Relaxed surfaces of AsO24Mo5Ba6 (P-1)

Miller indices refer to the conventional cell with roughly a = 7.9 Å, b = 12.5 Å, c = 12.8 Å, alpha = 90.0°, beta = 90.0°, gamma = 71.6°. A slab's termination, or an adsorbate's site, needn't be the most stable one. Unless it was free, the lattice is the bulk crystal's, which may come from another functional.

A (001) slab (2 As, 12 Ba, 10 Mo and 48 O atoms, net moment 2 μB), relaxed in r2SCAN+U:
72
Lattice="7.9276 0 0 3.9224 11.8791 0 0 0 27.3879" pbc="T T F"
O 6.326 4.74 6.741
O 2.385 0.777 6.767
O 7.499 1.363 6.765
O 3.523 5.432 6.767
O 10.166 9.094 6.927
O 7.342 9.267 6.866
Ba 4.951 0.971 7.628
Ba 8.891 5.009 7.683
Ba 4.892 8.935 7.73
Mo 0.973 1.046 7.77
Mo 4.92 5.012 7.751
As 8.673 8.951 7.792
O 4.532 3.486 8.614
O 8.571 7.502 8.626
O 1.315 2.514 8.741
O 9.18 10.315 8.718
O 4.552 11.434 8.707
O 5.294 6.436 8.77
O 3.446 0.435 9.825
O 6.499 1.557 9.806
O 7.332 4.427 9.818
O 2.532 5.54 9.842
O 3.453 8.388 9.917
O 6.476 9.489 9.882
Ba 2.989 2.998 10.835
Mo 6.943 2.98 10.778
Mo 2.989 6.946 10.836
Mo 6.915 10.919 10.833
Ba 6.954 6.969 10.856
Ba 10.884 10.893 10.87
O 8.336 2.548 11.778
O 5.561 3.395 11.801
O 4.371 6.48 11.837
O 9.526 7.391 11.837
O 8.308 10.486 11.835
O 5.521 11.381 11.819
O 6.38 0.538 13.069
O 3.593 1.434 13.052
O 2.374 4.528 13.05
O 7.529 5.44 13.05
O 6.339 8.525 13.087
O 3.564 9.371 13.109
Ba 1.016 1.027 14.018
Ba 4.946 4.95 14.032
Mo 4.985 1 14.055
Mo 8.911 4.973 14.051
Mo 4.957 8.939 14.11
Ba 8.911 8.921 14.052
O 5.425 2.43 15.005
O 8.446 3.531 14.971
O 9.368 6.379 15.045
O 4.568 7.492 15.07
O 5.401 10.363 15.081
O 8.454 11.484 15.062
O 6.606 5.484 16.118
O 10.584 9.405 16.147
O 7.348 0.485 16.18
O 2.72 1.604 16.171
O 3.329 4.417 16.262
O 7.368 8.433 16.273
As 3.227 2.969 17.096
Mo 6.98 6.907 17.137
Mo 10.927 10.873 17.117
Ba 7.008 2.984 17.158
Ba 3.009 6.91 17.205
Ba 6.949 10.948 17.259
O 4.559 2.653 18.022
O 1.735 2.827 17.962
O 8.376 6.488 18.12
O 5.574 7.181 18.146
O 4.401 10.556 18.123
O 9.516 11.143 18.12

A (001) slab with H added as an adsorbate (2 As, 12 Ba, 1 H, 10 Mo and 48 O atoms, net moment 1 μB), relaxed in r2SCAN+U with the first 24 atoms held:
73
Lattice="7.9276 0 0 3.9224 11.8791 0 0 0 27.3879" pbc="T T F"
O 6.326 4.74 6.741
O 2.385 0.777 6.767
O 7.499 1.363 6.765
O 3.523 5.432 6.767
O 10.166 9.094 6.927
O 7.342 9.267 6.866
Ba 4.951 0.971 7.628
Ba 8.891 5.009 7.683
Ba 4.892 8.935 7.73
Mo 0.973 1.046 7.77
Mo 4.92 5.012 7.751
As 8.673 8.951 7.792
O 4.532 3.486 8.614
O 8.571 7.502 8.626
O 1.315 2.514 8.741
O 9.18 10.315 8.718
O 4.552 11.434 8.707
O 5.294 6.436 8.77
O 3.446 0.435 9.825
O 6.499 1.557 9.806
O 7.332 4.427 9.818
O 2.532 5.54 9.842
O 3.453 8.388 9.917
O 6.476 9.489 9.882
Ba 2.994 3.014 10.835
Mo 6.941 2.981 10.776
Mo 2.991 6.945 10.837
Mo 6.923 10.917 10.831
Ba 6.952 6.968 10.882
Ba 10.889 10.877 10.86
O 8.349 2.558 11.759
O 5.568 3.395 11.812
O 4.365 6.468 11.842
O 9.533 7.398 11.841
O 8.313 10.487 11.841
O 5.519 11.374 11.803
O 6.403 0.553 13.01
O 3.585 1.432 13.029
O 2.352 4.494 13.097
O 7.522 5.436 13.089
O 6.37 8.54 13.126
O 3.609 9.399 13.146
Ba 1.007 1.033 13.92
Mo 5.005 1.007 13.999
Ba 4.929 4.952 14.084
Mo 8.895 4.957 14.1
Ba 8.968 8.922 14.071
Mo 4.998 8.968 14.159
O 5.453 2.406 14.975
O 8.415 3.521 15.017
O 8.526 11.504 15.04
O 9.381 6.372 15.075
O 4.589 7.516 15.107
O 5.447 10.405 15.111
O 6.634 5.517 16.155
O 10.699 9.511 16.172
O 7.635 0.602 16.277
O 2.478 1.588 16.261
O 3.371 4.367 16.315
O 7.367 8.489 16.251
H 1.544 1.481 16.532
Mo 6.97 6.976 17.144
Mo 11.179 10.939 17.147
Ba 2.995 6.877 17.234
As 2.973 3.049 17.291
Ba 6.861 3.03 17.255
Ba 7.206 10.981 17.297
O 4.326 2.449 18.046
O 1.536 3.242 18.103
O 5.55 7.228 18.138
O 4.65 10.555 18.128
O 8.36 6.646 18.157
O 9.797 11.268 18.167

A (001) slab with H added as an adsorbate (2 As, 12 Ba, 1 H, 10 Mo and 48 O atoms, net moment 1 μB), relaxed in r2SCAN+U with the first 24 atoms held:
73
Lattice="7.9276 0 0 3.9224 11.8791 0 0 0 27.3879" pbc="T T F"
O 6.326 4.74 6.741
O 2.385 0.777 6.767
O 7.499 1.363 6.765
O 3.523 5.432 6.767
O 10.166 9.094 6.927
O 7.342 9.267 6.866
Ba 4.951 0.971 7.628
Ba 8.891 5.009 7.683
Ba 4.892 8.935 7.73
Mo 0.973 1.046 7.77
Mo 4.92 5.012 7.751
As 8.673 8.951 7.792
O 4.532 3.486 8.614
O 8.571 7.502 8.626
O 1.315 2.514 8.741
O 9.18 10.315 8.718
O 4.552 11.434 8.707
O 5.294 6.436 8.77
O 3.446 0.435 9.825
O 6.499 1.557 9.806
O 7.332 4.427 9.818
O 2.532 5.54 9.842
O 3.453 8.388 9.917
O 6.476 9.489 9.882
Ba 2.99 2.995 10.836
Mo 6.942 2.981 10.779
Mo 2.987 6.946 10.837
Mo 6.917 10.918 10.832
Ba 6.952 6.968 10.858
Ba 10.883 10.898 10.872
O 8.335 2.554 11.781
O 5.56 3.401 11.795
O 4.369 6.478 11.837
O 9.522 7.385 11.838
O 8.31 10.479 11.83
O 5.526 11.38 11.822
O 2.367 4.543 13.041
O 6.372 0.544 13.069
O 3.61 1.448 13.062
O 7.515 5.427 13.059
O 6.345 8.514 13.092
O 3.563 9.353 13.096
Ba 1.028 1.038 14.02
Ba 4.938 4.937 14.031
Mo 8.909 4.982 14.049
Mo 4.991 1.004 14.074
Mo 4.954 8.929 14.102
Ba 8.921 8.932 14.052
O 5.47 2.43 15.016
O 8.468 3.545 14.996
O 9.346 6.396 15.039
O 4.527 7.499 15.071
O 5.353 10.372 15.065
O 8.48 11.459 15.052
O 2.72 1.588 16.131
O 7.332 0.502 16.162
O 3.319 4.388 16.188
O 6.575 5.488 16.162
O 7.262 8.456 16.189
O 10.504 9.425 16.254
As 2.83 3.011 17.008
Ba 6.984 3.014 17.142
Mo 6.909 6.965 17.123
Ba 2.952 6.876 17.204
Mo 10.878 10.934 17.151
Ba 6.909 10.97 17.182
O 1.533 3.229 18.023
O 4.252 2.744 18.119
O 8.314 6.653 18.125
O 5.499 7.242 18.129
O 9.475 11.312 18.143
O 4.359 10.653 18.157
H 3.886 2.62 19.002

A (001) slab with H added as an adsorbate (2 As, 12 Ba, 1 H, 10 Mo and 48 O atoms, net moment 1 μB), relaxed in r2SCAN+U with the first 24 atoms held:
73
Lattice="7.9276 0 0 3.9224 11.8791 0 0 0 27.3879" pbc="T T F"
O 6.326 4.74 6.741
O 2.385 0.777 6.767
O 7.499 1.363 6.765
O 3.523 5.432 6.767
O 10.166 9.094 6.927
O 7.342 9.267 6.866
Ba 4.951 0.971 7.628
Ba 8.891 5.009 7.683
Ba 4.892 8.935 7.73
Mo 0.973 1.046 7.77
Mo 4.92 5.012 7.751
As 8.673 8.951 7.792
O 4.532 3.486 8.614
O 8.571 7.502 8.626
O 1.315 2.514 8.741
O 9.18 10.315 8.718
O 4.552 11.434 8.707
O 5.294 6.436 8.77
O 3.446 0.435 9.825
O 6.499 1.557 9.806
O 7.332 4.427 9.818
O 2.532 5.54 9.842
O 3.453 8.388 9.917
O 6.476 9.489 9.882
Ba 2.987 2.995 10.834
Mo 6.944 2.98 10.778
Mo 2.986 6.947 10.835
Mo 6.918 10.918 10.834
Ba 6.954 6.968 10.855
Ba 10.889 10.898 10.873
O 8.336 2.549 11.779
O 5.56 3.398 11.797
O 4.368 6.479 11.837
O 9.522 7.389 11.835
O 8.313 10.48 11.832
O 5.527 11.376 11.825
O 3.604 1.424 13.039
O 6.387 0.555 13.067
O 2.361 4.513 13.062
O 7.533 5.428 13.058
O 6.335 8.517 13.091
O 3.556 9.362 13.104
Ba 1.037 1.043 14.036
Ba 4.947 4.946 14.015
Mo 4.988 0.995 14.052
Mo 8.906 4.965 14.069
Mo 4.948 8.933 14.106
Ba 8.909 8.917 14.051
O 5.41 2.43 15.01
O 8.41 3.54 15.003
O 9.335 6.391 15.048
O 8.467 11.461 15.039
O 4.539 7.492 15.066
O 5.37 10.364 15.077
O 3.245 4.384 16.105
O 7.309 0.487 16.154
O 2.609 1.598 16.227
O 6.552 5.475 16.172
O 7.303 8.43 16.239
O 10.551 9.4 16.212
As 3.141 2.979 17.011
Ba 6.918 2.966 17.143
Mo 6.926 6.931 17.148
Mo 10.907 10.898 17.132
Ba 2.97 6.867 17.181
Ba 6.942 10.973 17.204
O 4.442 2.762 18.023
O 1.749 3.324 18.137
O 8.329 6.562 18.142
O 4.395 10.639 18.136
O 9.505 11.219 18.136
O 5.519 7.221 18.154
H 2.125 3.328 19.025

A (001) slab (2 As, 12 Ba, 10 Mo and 48 O atoms, net moment 2 μB), relaxed in r2SCAN+U with the first 24 atoms held:
72
Lattice="7.9276 0 0 3.9224 11.8791 0 0 0 27.3879" pbc="T T F"
O 6.326 4.74 6.741
O 2.385 0.777 6.767
O 7.499 1.363 6.765
O 3.523 5.432 6.767
O 10.166 9.094 6.927
O 7.342 9.267 6.866
Ba 4.951 0.971 7.628
Ba 8.891 5.009 7.683
Ba 4.892 8.935 7.73
Mo 0.973 1.046 7.77
Mo 4.92 5.012 7.751
As 8.673 8.951 7.792
O 4.532 3.486 8.614
O 8.571 7.502 8.626
O 1.315 2.514 8.741
O 9.18 10.315 8.718
O 4.552 11.434 8.707
O 5.294 6.436 8.77
O 3.446 0.435 9.825
O 6.499 1.557 9.806
O 7.332 4.427 9.818
O 2.532 5.54 9.842
O 3.453 8.388 9.917
O 6.476 9.489 9.882
Ba 2.989 2.991 10.833
Mo 6.948 2.979 10.778
Mo 2.988 6.946 10.835
Ba 6.956 6.98 10.848
Mo 6.915 10.919 10.834
Ba 10.886 10.894 10.881
O 8.338 2.543 11.781
O 5.562 3.391 11.797
O 4.378 6.481 11.828
O 9.528 7.39 11.839
O 8.305 10.479 11.837
O 5.524 11.379 11.823
O 2.377 4.535 13.027
O 7.535 5.439 13.02
O 6.387 0.543 13.087
O 3.599 1.432 13.054
O 6.319 8.503 13.116
O 3.551 9.351 13.118
Ba 4.976 4.959 13.982
Mo 8.908 4.959 14.026
Ba 1.037 1.009 14.056
Mo 4.984 0.997 14.064
Mo 4.931 8.914 14.134
Ba 8.899 8.914 14.062
O 8.391 3.52 14.927
O 5.379 2.439 15.022
O 9.314 6.361 15.045
O 4.499 7.469 15.079
O 5.33 10.354 15.103
O 8.414 11.482 15.054
O 3.217 4.317 15.996
O 7.247 0.468 16.131
O 6.512 5.453 16.179
O 7.223 8.42 16.173
O 10.505 9.374 16.244
O 2.469 1.579 16.446
As 3.133 2.985 17.072
Ba 6.999 2.979 17.125
Mo 6.84 6.947 17.122
Mo 10.863 10.891 17.136
Ba 2.884 6.806 17.235
Ba 6.906 10.931 17.247
O 1.881 3.877 17.904
O 4.51 2.791 17.964
O 8.233 6.647 18.142
O 5.426 7.257 18.111
O 4.354 10.665 18.141
O 9.464 11.213 18.142
